Relaxed structures from a DFT study of C on Si's site next to Te on Si's site in Si (Fd-3m)

They can include metastable forms, forms that only their symmetry keeps from distorting, and reference structures, such as a clean host or a free molecule. Many lattices were held, and may come from another functional. Learned potentials proposed many of the starting structures, and made any amorphous part.

A supercell with the defect (1 C, 214 Si and 1 Te atoms, charge +1, net moment 1 μB), relaxed in r2SCAN:
216
Lattice="16.3327 0 0 0 0 16.3327 0 -16.3327 0" pbc="T T T"
Si 6.105 -15.655 0.669
Si 0.675 -15.65 0.68
Si 11.559 -15.649 0.694
Si 3.398 -12.937 0.674
Si 8.842 -12.932 0.687
Si 14.285 -12.922 0.694
Si 0.678 -10.215 0.675
Si 6.125 -10.211 0.679
Si 11.569 -10.204 0.685
Si 3.407 -7.493 0.67
Si 8.851 -7.486 0.677
Si 14.295 -7.468 0.668
Si 0.68 -4.762 0.675
Si 6.134 -4.767 0.67
Si 11.576 -4.76 0.672
Si 3.402 -2.04 0.674
Si 8.854 -2.04 0.672
Si 14.288 -2.037 0.68
Si 4.76 -14.291 2.041
Si 15.65 -14.29 2.045
Si 2.039 -11.575 2.037
Si 7.484 -11.57 2.044
Si 4.767 -8.85 2.038
Si 15.648 -8.858 2.031
Si 10.208 -8.846 2.043
Si 2.044 -6.134 2.025
Si 7.492 -6.126 2.036
Si 12.932 -6.12 2.039
Si 4.775 -3.403 2.024
Si 10.215 -3.399 2.034
Si 15.651 -3.402 2.035
Si 2.043 -0.678 2.035
Si 7.498 -0.676 2.029
Si 12.93 -0.679 2.045
Si 10.204 -14.29 2.056
Si 12.926 -11.566 2.056
Si 3.399 -15.655 3.403
Si 8.86 -15.66 3.422
Si 14.29 -15.653 3.408
Si 0.676 -12.93 3.406
Si 6.127 -12.937 3.403
Si 11.573 -12.937 3.419
Si 3.408 -10.219 3.395
Si 8.851 -10.213 3.404
Si 14.295 -10.222 3.422
Si 0.69 -7.51 3.38
Si 6.134 -7.494 3.396
Si 11.576 -7.489 3.401
Si 3.42 -4.779 3.378
Si 8.86 -4.768 3.394
Si 14.295 -4.762 3.402
Si 0.683 -2.042 3.391
Si 6.148 -2.05 3.381
Si 11.57 -2.04 3.405
Si 15.652 -6.159 4.73
Si 2.055 -3.416 4.724
Si 4.796 -0.678 4.731
Si 2.041 -14.286 4.764
Si 7.489 -14.295 4.768
Si 12.938 -14.301 4.785
Si 4.768 -11.575 4.762
Si 10.21 -11.573 4.77
Si 15.648 -11.602 4.799
Si 2.044 -8.864 4.754
Si 7.492 -8.852 4.763
Si 12.932 -8.851 4.769
Si 4.775 -6.134 4.755
Si 10.216 -6.129 4.76
Si 7.504 -3.405 4.753
Si 12.927 -3.403 4.765
Si 10.242 -0.68 4.797
Si 15.659 -0.686 4.76
Si 6.125 -15.656 6.128
Si 0.661 -15.639 6.127
Si 3.4 -12.928 6.127
Si 8.855 -12.942 6.13
Si 0.68 -10.215 6.127
Si 6.135 -10.221 6.123
Si 11.578 -10.219 6.13
Si 3.42 -7.513 6.109
Si 8.86 -7.496 6.121
Si 14.294 -7.488 6.128
Si 0.728 -4.83 6.06
Si 6.151 -4.78 6.109
Si 11.567 -4.764 6.127
Si 3.465 -2.088 6.062
Si 8.853 -2.043 6.126
Si 14.28 -2.025 6.126
Si 11.628 -15.665 6.186
Si 14.3 -12.99 6.187
Si 15.586 -3.555 7.337
Si 2.191 -0.612 7.338
Si 4.763 -14.286 7.485
Si 10.219 -14.299 7.495
Si 2.04 -11.57 7.489
Si 7.492 -11.578 7.489
Si 12.935 -11.582 7.497
Si 4.775 -8.865 7.486
Si 10.216 -8.855 7.489
Si 15.651 -8.853 7.487
Si 2.056 -6.165 7.471
Si 7.504 -6.136 7.484
Si 12.926 -6.125 7.486
Si 4.803 -3.416 7.472
Si 10.208 -3.402 7.487
Si 7.492 -0.68 7.485
Si 15.646 -14.369 7.604
Si 13.009 -0.678 7.603
Si 3.402 -10.215 8.85
Si 8.854 -10.218 8.85
Si 0.682 -7.497 8.847
Si 6.148 -7.509 8.84
Si 3.466 -4.828 8.799
Si 8.853 -4.764 8.847
Si 6.135 -2.044 8.845
Si 8.846 -15.651 8.852
Si 3.401 -15.639 8.867
Si 0.675 -12.924 8.853
Si 6.12 -12.93 8.852
Si 11.568 -12.933 8.856
Si 14.288 -10.21 8.853
Si 11.569 -7.485 8.851
Si 14.277 -4.764 8.868
Te 0.656 -2.02 8.87
Si 11.561 -2.038 8.851
Si 14.381 -15.744 9.137
Si 1.925 -14.368 10.216
Si 7.481 -14.291 10.21
Si 4.729 -11.6 10.215
Si 10.208 -11.573 10.218
Si 15.643 -11.569 10.219
Si 2.042 -8.853 10.211
Si 7.497 -8.859 10.212
Si 12.928 -8.845 10.21
Si 4.796 -6.157 10.209
Si 10.24 -6.091 10.209
Si 15.657 -6.129 10.203
Si 7.492 -3.403 10.208
Si 13.007 -3.285 10.212
Si 4.768 -0.685 10.202
Si 10.205 -0.672 10.216
Si 12.911 -14.275 10.252
Si 2.189 -3.553 10.274
C 15.267 -0.294 10.593
Si 0.391 -15.743 11.479
Si 14.383 -1.754 11.476
Si 6.117 -15.651 11.571
Si 11.536 -15.629 11.594
Si 3.341 -12.987 11.563
Si 8.83 -12.921 11.575
Si 14.264 -12.901 11.595
Si 0.675 -10.209 11.573
Si 6.105 -10.219 11.568
Si 11.558 -10.196 11.575
Si 3.398 -7.486 11.567
Si 8.858 -7.467 11.564
Si 14.289 -7.482 11.57
Si 0.659 -4.762 11.583
Si 6.124 -4.76 11.566
Si 11.626 -4.704 11.558
Si 3.4 -2.023 11.58
Si 8.845 -2.037 11.571
Si 4.743 -14.296 12.925
Si 10.179 -14.273 12.947
Si 15.607 -14.273 12.949
Si 2.031 -11.578 12.928
Si 7.471 -11.563 12.935
Si 12.91 -11.544 12.949
Si 4.758 -8.846 12.93
Si 10.203 -8.832 12.932
Si 15.649 -8.844 12.931
Si 2.04 -6.123 12.935
Si 7.487 -6.12 12.927
Si 12.937 -6.103 12.922
Si 4.761 -3.402 12.934
Si 10.217 -3.393 12.923
Si 15.647 -3.284 12.852
Si 1.924 -0.676 12.851
Si 7.481 -0.678 12.93
Si 12.91 -0.638 12.948
Si 3.34 -15.659 14.233
Si 14.3 -4.703 14.234
Si 8.831 -15.647 14.3
Si 14.264 -15.628 14.321
Si 0.67 -12.93 14.292
Si 6.108 -12.932 14.29
Si 11.555 -12.92 14.302
Si 3.398 -10.214 14.285
Si 8.841 -10.203 14.291
Si 14.284 -10.196 14.301
Si 0.675 -7.484 14.292
Si 6.126 -7.486 14.285
Si 11.572 -7.471 14.286
Si 3.4 -4.762 14.294
Si 8.853 -4.759 14.282
Si 0.675 -2.037 14.298
Si 6.12 -2.037 14.291
Si 11.568 -2.035 14.289
Si 2.032 -14.294 15.643
Si 2.039 -8.851 15.647
Si 4.767 -6.126 15.646
Si 10.209 -6.118 15.649
Si 15.648 -6.089 15.62
Si 7.491 -3.398 15.643
Si 12.934 -3.392 15.641
Si 4.729 -0.674 15.619
Si 10.208 -0.67 15.649
Si 7.471 -14.287 15.657
Si 12.911 -14.273 15.677
Si 4.758 -11.568 15.653
Si 10.199 -11.561 15.66
Si 15.642 -11.569 15.652
Si 7.484 -8.844 15.652
Si 12.926 -8.832 15.655
Si 2.04 -3.4 15.652
Si 15.643 -0.67 15.653

A supercell with the defect (1 C, 62 Si and 1 Te atoms, charge +1, net moment 1 μB), relaxed in r2SCAN:
64
Lattice="10.8884 0 0 0 0 10.8885 0 -10.8885 0" pbc="T T T"
Si 5.843 -10.298 0.591
Si 3.507 -1.764 0.577
Si 0.643 -10.188 0.706
Si 3.371 -7.46 0.711
Si 8.796 -7.515 0.675
Si 6.091 -4.765 0.699
Si 0.712 -4.714 0.668
Si 8.84 -2.027 0.688
Si 7.475 -6.127 2.042
Si 10.21 -3.391 2.036
Si 4.758 -3.29 1.971
Si 7.38 -0.674 1.965
Si 2.034 -0.638 2.048
Si 4.718 -8.84 2.052
Si 10.174 -8.831 2.054
Si 2.026 -6.085 2.056
Si 3.376 -10.187 3.438
Si 8.799 -10.221 3.364
Si 0.674 -7.48 3.408
Si 6.118 -7.505 3.389
Si 8.857 -4.774 3.386
Si 3.414 -4.714 3.37
Si 0.696 -2.04 3.385
Si 6.123 -2.037 3.403
Si 4.753 -6.148 4.736
Si 7.497 -3.408 4.731
Si 10.238 -0.664 4.733
Si 7.481 -8.852 4.754
Si 2.029 -8.83 4.797
Si 10.209 -6.124 4.763
Si 2.044 -3.391 4.76
Si 4.761 -0.677 4.763
Si 6.098 -10.191 6.128
Si 8.861 -7.511 6.112
Si 0.698 -4.775 6.116
Si 6.17 -4.828 6.063
Si 8.906 -2.076 6.066
Si 3.394 -2.028 6.13
Si 0.721 -10.224 6.172
Si 3.41 -7.516 6.175
Si 4.695 -3.562 7.346
Si 7.629 -0.6 7.343
Si 10.22 -8.854 7.49
Si 7.498 -6.164 7.474
Si 2.042 -6.129 7.498
Si 10.24 -3.41 7.475
Si 4.748 -8.91 7.589
Si 2.119 -0.675 7.592
Si 8.908 -4.828 8.802
Si 0.679 -2.038 8.848
Si 8.843 -10.191 8.874
Si 0.694 -7.507 8.855
Si 6.12 -7.487 8.852
Si 3.385 -4.766 8.881
Te 6.1 -2.027 8.87
Si 3.493 -10.299 9.13
Si 7.383 -8.909 10.225
Si 4.755 -6.133 10.218
Si 10.235 -6.149 10.219
Si 2.112 -3.29 10.214
Si 10.207 -0.678 10.209
Si 2.031 -8.842 10.254
Si 7.624 -3.561 10.276
C 4.402 -0.299 10.57

A supercell with the defect (1 C, 62 Si and 1 Te atoms, charge +1, net moment 1 μB), relaxed in HSE06:
64
Lattice="10.8884 0 0 0 0 10.8885 0 -10.8885 0" pbc="T T T"
Si 5.843 -10.3 0.59
Si 3.508 -1.766 0.575
Si 0.644 -10.188 0.706
Si 3.372 -7.46 0.711
Si 8.796 -7.516 0.675
Si 6.091 -4.765 0.698
Si 0.712 -4.715 0.668
Si 8.84 -2.026 0.688
Si 7.475 -6.127 2.041
Si 10.211 -3.391 2.036
Si 4.758 -3.29 1.971
Si 7.38 -0.674 1.965
Si 2.036 -0.64 2.045
Si 4.719 -8.841 2.05
Si 10.174 -8.83 2.054
Si 2.027 -6.086 2.056
Si 3.376 -10.188 3.437
Si 8.798 -10.221 3.364
Si 0.673 -7.48 3.409
Si 6.118 -7.506 3.389
Si 8.856 -4.774 3.386
Si 3.414 -4.714 3.371
Si 0.696 -2.04 3.385
Si 6.122 -2.038 3.404
Si 4.753 -6.148 4.736
Si 7.496 -3.408 4.731
Si 10.237 -0.664 4.733
Si 7.481 -8.852 4.755
Si 2.029 -8.83 4.797
Si 10.209 -6.124 4.763
Si 2.045 -3.391 4.76
Si 4.761 -0.676 4.763
Si 6.097 -10.192 6.129
Si 8.861 -7.511 6.112
Si 0.698 -4.775 6.116
Si 6.171 -4.828 6.063
Si 8.905 -2.077 6.067
Si 3.394 -2.027 6.131
Si 0.72 -10.224 6.173
Si 3.41 -7.517 6.175
Si 4.697 -3.558 7.349
Si 7.626 -0.603 7.346
Si 10.219 -8.854 7.491
Si 7.498 -6.164 7.474
Si 2.043 -6.129 7.497
Si 10.241 -3.409 7.475
Si 4.748 -8.91 7.59
Si 2.119 -0.675 7.592
Si 8.907 -4.827 8.801
Si 0.679 -2.038 8.849
Si 8.842 -10.192 8.875
Si 0.694 -7.506 8.854
Si 6.119 -7.487 8.852
Si 3.386 -4.766 8.881
Te 6.1 -2.028 8.871
Si 3.493 -10.3 9.129
Si 7.382 -8.909 10.224
Si 4.756 -6.133 10.217
Si 10.235 -6.148 10.219
Si 2.112 -3.29 10.213
Si 10.208 -0.677 10.209
Si 2.033 -8.842 10.253
Si 7.622 -3.557 10.274
C 4.404 -0.303 10.568

A supercell with the defect (1 C, 62 Si and 1 Te atoms, charge +1, net moment 1 μB), relaxed in PBEsol:
64
Lattice="10.8884 0 0 0 0 10.8885 0 -10.8885 0" pbc="T T T"
Si 5.832 -10.305 0.58
Si 3.517 -1.75 0.565
Si 0.641 -10.188 0.704
Si 3.371 -7.459 0.711
Si 8.792 -7.512 0.674
Si 6.086 -4.761 0.698
Si 0.713 -4.709 0.663
Si 8.836 -2.025 0.684
Si 4.716 -8.844 2.049
Si 7.469 -6.123 2.043
Si 10.205 -3.39 2.034
Si 4.752 -3.28 1.965
Si 7.376 -0.668 1.957
Si 2.032 -0.636 2.049
Si 10.17 -8.827 2.054
Si 2.025 -6.079 2.058
Si 3.378 -10.188 3.439
Si 8.798 -10.225 3.361
Si 0.677 -7.482 3.405
Si 6.119 -7.512 3.388
Si 8.858 -4.776 3.385
Si 3.42 -4.71 3.369
Si 0.697 -2.047 3.386
Si 6.125 -2.036 3.4
Si 4.753 -6.15 4.733
Si 7.497 -3.408 4.73
Si 10.237 -0.663 4.735
Si 7.483 -8.856 4.755
Si 2.029 -8.827 4.8
Si 10.21 -6.125 4.762
Si 2.048 -3.391 4.764
Si 4.763 -0.678 4.764
Si 6.094 -10.19 6.131
Si 8.864 -7.515 6.109
Si 0.7 -4.778 6.115
Si 6.174 -4.832 6.058
Si 8.903 -2.078 6.069
Si 3.398 -2.027 6.133
Si 0.725 -10.227 6.174
Si 3.412 -7.514 6.178
Si 4.698 -3.569 7.343
Si 7.621 -0.602 7.35
Si 10.219 -8.858 7.489
Si 7.501 -6.166 7.471
Si 2.042 -6.127 7.503
Si 10.242 -3.41 7.474
Si 4.741 -8.911 7.593
Si 2.128 -0.67 7.596
Si 8.913 -4.832 8.798
Si 0.682 -2.037 8.845
Si 8.839 -10.189 8.878
Si 0.695 -7.513 8.855
Si 6.121 -7.487 8.851
Si 3.385 -4.763 8.886
Te 6.075 -2.019 8.895
Si 3.505 -10.307 9.14
Si 7.378 -8.91 10.232
Si 10.237 -6.151 10.22
Si 4.755 -6.134 10.218
Si 2.117 -3.281 10.219
Si 10.206 -0.678 10.206
Si 2.034 -8.846 10.256
Si 7.627 -3.567 10.274
C 4.412 -0.303 10.561

A supercell with the defect (1 C, 62 Si and 1 Te atoms, charge +1, net moment 1 μB), relaxed in RPBE:
64
Lattice="10.8884 0 0 0 0 10.8885 0 -10.8885 0" pbc="T T T"
Si 5.842 -10.302 0.586
Si 3.511 -1.765 0.572
Si 0.643 -10.188 0.705
Si 3.372 -7.46 0.711
Si 8.795 -7.513 0.674
Si 6.088 -4.764 0.7
Si 0.712 -4.712 0.665
Si 8.839 -2.025 0.687
Si 4.718 -8.843 2.05
Si 7.472 -6.126 2.042
Si 10.208 -3.39 2.035
Si 4.754 -3.288 1.97
Si 7.38 -0.669 1.962
Si 2.034 -0.639 2.048
Si 10.172 -8.829 2.054
Si 2.026 -6.082 2.057
Si 3.377 -10.188 3.438
Si 8.798 -10.223 3.363
Si 0.676 -7.481 3.406
Si 6.118 -7.508 3.389
Si 8.857 -4.775 3.385
Si 3.417 -4.713 3.371
Si 0.695 -2.043 3.386
Si 6.124 -2.036 3.401
Si 4.752 -6.149 4.735
Si 7.496 -3.408 4.73
Si 10.236 -0.661 4.735
Si 7.482 -8.853 4.755
Si 2.029 -8.829 4.798
Si 10.21 -6.125 4.762
Si 2.046 -3.391 4.762
Si 4.762 -0.677 4.763
Si 6.095 -10.189 6.129
Si 8.863 -7.512 6.111
Si 0.7 -4.776 6.116
Si 6.173 -4.83 6.061
Si 8.904 -2.078 6.068
Si 3.395 -2.026 6.13
Si 0.722 -10.225 6.173
Si 3.412 -7.515 6.176
Si 4.694 -3.565 7.344
Si 7.626 -0.599 7.346
Si 10.219 -8.855 7.49
Si 7.499 -6.165 7.473
Si 2.042 -6.129 7.5
Si 10.242 -3.409 7.475
Si 4.743 -8.911 7.59
Si 2.123 -0.671 7.592
Si 8.909 -4.829 8.8
Si 0.681 -2.037 8.847
Si 8.842 -10.189 8.876
Si 0.694 -7.509 8.855
Si 6.12 -7.488 8.852
Si 3.384 -4.766 8.884
Te 6.08 -2.015 8.889
Si 3.498 -10.302 9.13
Si 7.382 -8.91 10.23
Si 4.755 -6.134 10.218
Si 10.235 -6.149 10.22
Si 2.113 -3.289 10.217
Si 10.207 -0.677 10.208
Si 2.033 -8.844 10.254
Si 7.625 -3.563 10.277
C 4.415 -0.311 10.557
